Relaxed structures: P63/mmc Ti2AlN(0001) on Pnma BaCO3(100)

6 cells of Ti2AlN(0001) on 1 of BaCO3(100), with [1-100] along [010]; the film is strained by +3.3% and −0.1% in the plane and −0.8% along its normal. The learned potential PET-MAD placed the film on the substrate, for up to three pairs of terminations. DFT then relaxed up to 6 Å on each side of the interface, with the rest of the substrate held and the rest of the film rigid, and the same atoms of each slab alone.

The strained slab of P63/mmc Ti2AlN(0001) alone (12 Al, 12 N and 24 Ti atoms), relaxed in r2SCAN+rVV10:
48
Lattice="5.3228 0 0 0 8.9186 0 0 0 25.6" pbc="T T F"
Ti 0.427 0.704 7.196
Ti 3.088 2.191 7.196
Ti 0.427 3.677 7.197
Ti 3.088 5.164 7.196
Ti 0.427 6.65 7.197
Ti 3.088 8.137 7.196
N 2.196 0.705 8.301
N 4.858 2.191 8.301
N 2.196 3.677 8.301
N 4.858 5.164 8.301
N 2.196 6.65 8.301
N 4.858 8.137 8.301
Ti 3.972 0.705 9.457
Ti 1.31 2.191 9.457
Ti 3.972 3.678 9.457
Ti 1.31 5.164 9.457
Ti 3.972 6.65 9.457
Ti 1.31 8.137 9.457
Al 0.403 0.705 11.682
Al 3.064 2.192 11.682
Al 0.403 3.678 11.682
Al 3.064 5.165 11.682
Al 0.403 6.651 11.682
Al 3.064 8.137 11.682
Ti 3.961 0.704 13.875
Ti 1.3 2.191 13.875
Ti 3.961 3.677 13.875
Ti 1.3 5.163 13.875
Ti 3.961 6.65 13.875
Ti 1.3 8.136 13.875
N 2.191 0.704 15.014
N 4.852 2.19 15.014
N 2.191 3.677 15.014
N 4.852 5.163 15.014
N 2.191 6.649 15.014
N 4.852 8.136 15.014
Ti 0.42 0.702 16.17
Ti 3.081 2.188 16.17
Ti 0.42 3.675 16.17
Ti 3.081 5.161 16.17
Ti 0.42 6.648 16.17
Ti 3.081 8.134 16.17
Al 4.002 0.699 18.386
Al 1.34 2.185 18.386
Al 4.002 3.672 18.386
Al 1.34 5.158 18.386
Al 4.002 6.645 18.386
Al 1.34 8.131 18.386

The interface (12 Al, 12 Ba, 12 C, 12 N, 36 O and 24 Ti atoms), relaxed in r2SCAN+rVV10:
108
Lattice="5.3228 0 0 0 8.9186 0 0 0 44.8" pbc="T T F"
O 0.221 1.583 6.836
C 1.335 2.238 6.817
O 1.337 3.523 6.831
O 2.446 1.579 6.861
Ba 3.994 3.58 7.683
Ba 1.326 8.274 7.784
O 2.872 6.088 8.652
O 5.106 6.087 8.663
C 3.989 6.724 8.68
O 3.99 8.019 8.671
O 1.331 0.887 9.915
C 1.332 2.182 9.869
O 0.215 2.82 9.872
O 2.448 2.82 9.877
Ba 1.333 5.201 10.794
Ba 3.991 0.742 10.897
O 3.992 5.343 11.848
C 3.992 6.636 11.897
O 2.871 7.284 11.898
O 5.113 7.284 11.898
O 0.21 1.635 12.954
O 2.452 1.635 12.954
C 1.331 2.283 12.955
O 1.331 3.576 13.004
Ba 3.992 3.711 14.019
Ba 1.331 8.171 13.968
O 2.871 6.094 15.033
O 5.113 6.094 15.033
C 3.992 6.742 15.033
O 3.992 8.036 14.984
O 1.331 0.883 16.14
C 1.331 2.176 16.09
O 0.21 2.825 16.09
O 2.452 2.825 16.09
Ba 1.331 5.207 17.104
Ba 3.992 0.748 17.155
O 3.992 5.343 18.119
C 3.992 6.636 18.168
O 2.871 7.284 18.169
O 5.113 7.284 18.169
O 0.21 1.635 19.226
O 2.452 1.635 19.226
C 1.331 2.283 19.226
O 1.331 3.569 19.276
Ba 3.994 3.714 20.277
Ba 1.329 8.174 20.264
O 2.87 6.096 21.195
O 5.109 6.094 21.233
C 3.987 6.729 21.315
O 3.988 8.012 21.468
C 1.34 2.135 22.39
O 0.23 2.794 22.353
O 2.461 2.777 22.37
O 1.329 0.855 22.496
Ba 1.329 5.121 23.355
Ba 4.002 0.867 23.563
O 3.909 5.688 23.774
C 4.108 6.602 24.598
O 3.168 7.442 24.945
O 5.312 6.774 25.085
Al 2.915 7.913 26.825
Al 0.466 0.628 26.884
Al 2.993 1.962 26.902
Al 0.335 3.397 26.892
Al 0.284 6.438 26.916
Al 2.96 4.766 26.95
Ti 3.885 6.396 29.005
Ti 1.233 7.907 29.019
Ti 3.909 0.456 29.05
Ti 1.234 1.967 29.129
Ti 3.891 3.415 29.132
Ti 1.223 4.914 29.091
N 2.131 0.453 30.226
N 4.776 4.927 30.235
N 2.124 6.411 30.212
N 4.789 7.887 30.211
N 4.788 1.93 30.255
N 2.127 3.447 30.264
Ti 0.354 0.451 31.387
Ti 3.02 1.939 31.409
Ti 0.354 3.433 31.413
Ti 3.014 4.931 31.389
Ti 0.344 6.411 31.368
Ti 3.012 7.89 31.363
Al 3.927 0.461 33.596
Al 1.266 1.947 33.596
Al 3.927 3.434 33.596
Al 1.266 4.92 33.596
Al 3.927 6.407 33.596
Al 1.266 7.893 33.596
Ti 0.365 0.461 35.813
Ti 3.027 1.947 35.813
Ti 0.365 3.434 35.813
Ti 3.027 4.92 35.813
Ti 0.365 6.407 35.813
Ti 3.027 7.893 35.813
N 2.135 0.462 36.937
N 4.796 1.949 36.937
N 2.135 3.435 36.937
N 4.796 4.922 36.937
N 2.135 6.408 36.937
N 4.796 7.894 36.937
Ti 3.91 0.459 38.066
Ti 1.248 1.945 38.066
Ti 3.91 3.432 38.066
Ti 1.248 4.918 38.066
Ti 3.91 6.405 38.066
Ti 1.248 7.891 38.066

The strained slab of P63/mmc Ti2AlN(0001) alone (12 Al, 12 N and 24 Ti atoms), relaxed in r2SCAN+rVV10:
48
Lattice="5.3228 0 0 0 8.9186 0 0 0 25.6" pbc="T T F"
Al 0.317 0.497 7.195
Al 2.978 1.984 7.195
Al 0.317 3.47 7.195
Al 2.979 4.956 7.195
Al 0.317 6.442 7.195
Al 2.978 7.929 7.195
Ti 3.886 0.497 9.396
Ti 1.225 1.983 9.396
Ti 3.886 3.47 9.396
Ti 1.225 4.956 9.396
Ti 3.886 6.442 9.396
Ti 1.225 7.929 9.396
N 2.115 0.496 10.566
N 4.776 1.983 10.566
N 2.115 3.469 10.567
N 4.776 4.956 10.566
N 2.115 6.442 10.566
N 4.776 7.929 10.566
Ti 0.34 0.496 11.713
Ti 3.001 1.983 11.713
Ti 0.34 3.469 11.713
Ti 3.001 4.956 11.713
Ti 0.34 6.442 11.713
Ti 3.001 7.929 11.713
Al 3.914 0.496 13.918
Al 1.252 1.982 13.918
Al 3.914 3.469 13.918
Al 1.252 4.955 13.918
Al 3.914 6.441 13.918
Al 1.252 7.928 13.918
Ti 0.351 0.496 16.136
Ti 3.013 1.982 16.136
Ti 0.351 3.469 16.136
Ti 3.013 4.955 16.136
Ti 0.351 6.441 16.136
Ti 3.013 7.928 16.136
N 2.121 0.497 17.26
N 4.783 1.984 17.26
N 2.121 3.47 17.26
N 4.783 4.956 17.26
N 2.121 6.443 17.26
N 4.783 7.929 17.26
Ti 3.896 0.494 18.388
Ti 1.235 1.98 18.388
Ti 3.896 3.467 18.388
Ti 1.235 4.953 18.388
Ti 3.896 6.44 18.388
Ti 1.235 7.926 18.388
